Relaxed structures: P42/mnm GeO2(110) on R-3m SrCN2(11-20)

2 cells of GeO2(110) on 1 of SrCN2(11-20), with [001] along [1-10-1]; the film is strained by +0.3% and −3.8% in the plane and +1.6% along its normal. The learned potential PET-MAD placed the film on the substrate, for up to three pairs of terminations. DFT then relaxed up to 6 Å on each side of the interface, with the rest of the substrate held and the rest of the film rigid, and the same atoms of each slab alone.

The interface (10 C, 24 Ge, 20 N, 48 O and 10 Sr atoms), relaxed in r2SCAN+rVV10:
112
Lattice="5.533 0 0 2.71 6.2362 0 0 0 51.2" pbc="T T F"
C 2.785 0.012 6.682
N 3.799 0.703 6.69
N 4.482 5.555 6.711
Sr 4.147 3.13 6.771
Sr 0.011 0.004 8.492
N 5.787 2.61 8.604
C 1.369 3.121 8.598
N 2.483 3.634 8.582
C 2.769 0 10.54
N 3.892 0.503 10.539
Sr 4.125 3.118 10.591
N 4.357 5.734 10.551
Sr 0 0 12.544
N 5.765 2.61 12.544
C 1.355 3.118 12.544
N 2.478 3.626 12.544
C 2.767 0 14.52
N 3.889 0.508 14.52
Sr 4.122 3.118 14.52
N 4.354 5.728 14.52
Sr 0 0 16.496
N 5.765 2.61 16.496
C 1.355 3.118 16.496
N 2.478 3.626 16.496
C 2.767 0 18.472
N 3.889 0.508 18.472
Sr 4.122 3.118 18.472
N 4.354 5.728 18.472
N 2.51 3.604 20.439
Sr 8.204 6.227 20.445
N 5.792 2.607 20.47
C 1.386 3.104 20.458
N 3.686 0.55 22.316
C 2.579 0.017 22.422
Sr 4.152 3.101 22.43
N 4.194 5.702 22.528
N 1.862 3.316 23.634
Sr 7.744 5.821 24.332
C 1.285 2.603 24.413
N 6.154 1.833 25.146
O 6.301 4.91 26.157
O 3.494 4.972 26.166
Ge 6.287 1.85 27.041
O 2.188 0.663 27.241
O 4.886 0.656 27.241
O 2.168 3.01 27.311
O 4.872 3.023 27.328
Ge 4.896 4.958 27.307
Ge 7.659 4.922 27.397
Ge 3.531 1.831 27.647
O 3.518 4.958 28.627
O 6.262 4.975 28.627
O 6.298 1.807 29.342
O 3.53 1.8 29.402
Ge 2.116 1.813 30.595
Ge 4.947 1.816 30.595
O 2.132 3.721 30.56
O 4.89 3.72 30.568
Ge 3.505 4.942 30.56
Ge 6.269 4.931 30.562
O 4.884 6.148 30.589
O 7.643 6.147 30.584
O 3.532 1.818 31.81
O 6.298 1.818 31.81
O 3.503 4.933 32.513
O 6.27 4.933 32.513
O 2.155 0.607 33.739
O 4.922 0.607 33.739
Ge 3.532 1.817 33.742
Ge 6.298 1.817 33.742
O 2.142 3.026 33.744
O 4.908 3.026 33.744
Ge 4.887 4.935 33.742
Ge 7.653 4.935 33.742
O 3.503 4.936 34.971
O 6.27 4.936 34.971
O 3.532 1.814 35.674
O 6.298 1.814 35.674
Ge 2.149 1.817 36.903
Ge 4.915 1.817 36.903
O 2.127 3.725 36.899
O 4.894 3.725 36.899
Ge 3.504 4.935 36.903
Ge 6.27 4.935 36.903
O 4.88 6.145 36.904
O 7.647 6.145 36.904
O 3.532 1.818 38.131
O 6.298 1.818 38.131
O 3.503 4.933 38.834
O 6.27 4.933 38.834
Ge 4.887 4.933 40.01
Ge 7.653 4.933 40.01
O 2.156 0.589 40.061
O 4.923 0.589 40.061
Ge 3.532 1.814 40.129
Ge 6.298 1.814 40.129
O 2.141 3.041 40.069
O 4.907 3.041 40.069
O 3.503 4.936 41.263
O 6.27 4.936 41.263
O 3.532 1.806 42.02
O 6.299 1.806 42.02
Ge 3.504 4.929 43.067
Ge 6.27 4.929 43.067
Ge 2.148 1.81 43.385
Ge 4.915 1.81 43.385
O 2.129 3.771 43.361
O 4.896 3.771 43.361
O 4.878 6.083 43.378
O 7.645 6.083 43.378
O 3.531 1.817 44.491
O 6.297 1.817 44.491

The slab of R-3m SrCN2(11-20) alone (10 C, 20 N and 10 Sr atoms), relaxed in r2SCAN+rVV10:
40
Lattice="5.533 0 0 2.71 6.2362 0 0 0 30.72" pbc="T T F"
C 2.785 0.012 6.535
N 3.799 0.703 6.543
Sr 4.147 3.13 6.624
N 4.482 5.555 6.564
Sr 0.011 0.004 8.345
N 2.483 3.634 8.434
N 5.787 2.61 8.457
C 1.369 3.121 8.451
C 2.769 0 10.393
N 3.892 0.503 10.392
Sr 4.125 3.118 10.444
N 4.357 5.734 10.404
Sr 0 0 12.396
N 5.765 2.61 12.396
C 1.355 3.118 12.396
N 2.478 3.626 12.396
C 2.767 0 14.373
N 3.889 0.508 14.373
Sr 4.122 3.118 14.373
N 4.354 5.728 14.373
Sr 0 0 16.349
N 5.765 2.61 16.349
C 1.355 3.118 16.349
N 2.478 3.626 16.349
C 2.767 0 18.325
N 3.889 0.508 18.325
Sr 4.122 3.118 18.325
N 4.354 5.728 18.325
Sr 0.001 0.001 20.268
N 5.768 2.611 20.294
C 1.357 3.119 20.297
N 2.478 3.627 20.298
C 2.772 0.003 22.261
N 3.89 0.509 22.267
Sr 4.126 3.121 22.337
N 4.364 5.732 22.259
Sr 0.01 0.006 24.085
N 5.887 2.429 24.1
C 1.366 3.124 24.114
N 2.38 3.82 24.113

The strained slab of P42/mnm GeO2(110) alone (24 Ge and 48 O atoms), relaxed in r2SCAN+rVV10:
72
Lattice="5.533 0 0 2.71 6.2362 0 0 0 32" pbc="T T F"
O 3.514 4.935 6.827
O 6.28 4.934 6.827
Ge 4.897 4.936 7.927
Ge 7.663 4.936 7.927
O 2.167 0.658 7.965
O 4.933 0.658 7.965
O 2.151 2.978 7.968
O 4.917 2.978 7.968
Ge 3.542 1.817 8.253
Ge 6.309 1.817 8.253
O 3.514 4.937 9.302
O 6.28 4.936 9.302
O 3.542 1.816 10.059
O 6.308 1.816 10.059
Ge 3.514 4.934 11.184
Ge 6.28 4.935 11.184
Ge 2.159 1.817 11.311
Ge 4.925 1.817 11.311
O 2.137 3.709 11.257
O 4.905 3.709 11.257
O 4.889 6.161 11.26
O 7.656 6.161 11.26
O 3.542 1.818 12.488
O 6.308 1.818 12.488
O 3.514 4.932 13.191
O 6.28 4.932 13.191
O 2.165 0.607 14.417
O 4.932 0.607 14.417
Ge 3.542 1.816 14.42
Ge 6.308 1.816 14.42
O 2.152 3.026 14.422
O 4.918 3.026 14.422
Ge 4.897 4.934 14.42
Ge 7.663 4.934 14.42
O 3.514 4.936 15.649
O 6.28 4.936 15.649
O 3.542 1.814 16.352
O 6.308 1.814 16.352
Ge 2.159 1.816 17.581
Ge 4.925 1.816 17.581
O 2.137 3.725 17.577
O 4.904 3.725 17.577
Ge 3.514 4.934 17.581
Ge 6.28 4.934 17.581
O 4.89 6.144 17.582
O 7.657 6.144 17.582
O 3.542 1.818 18.809
O 6.308 1.818 18.809
O 3.514 4.932 19.512
O 6.28 4.932 19.512
O 2.166 0.588 20.739
O 4.933 0.588 20.739
O 2.151 3.04 20.747
O 4.917 3.04 20.747
Ge 4.897 4.932 20.688
Ge 7.663 4.932 20.688
Ge 3.542 1.814 20.807
Ge 6.308 1.814 20.807
O 3.513 4.936 21.941
O 6.28 4.936 21.941
O 3.542 1.806 22.699
O 6.309 1.806 22.699
Ge 3.514 4.928 23.745
Ge 6.28 4.928 23.745
O 2.139 3.77 24.04
O 4.906 3.77 24.04
Ge 2.158 1.81 24.063
Ge 4.924 1.81 24.063
O 4.888 6.083 24.056
O 7.655 6.083 24.056
O 3.541 1.817 25.169
O 6.307 1.817 25.169
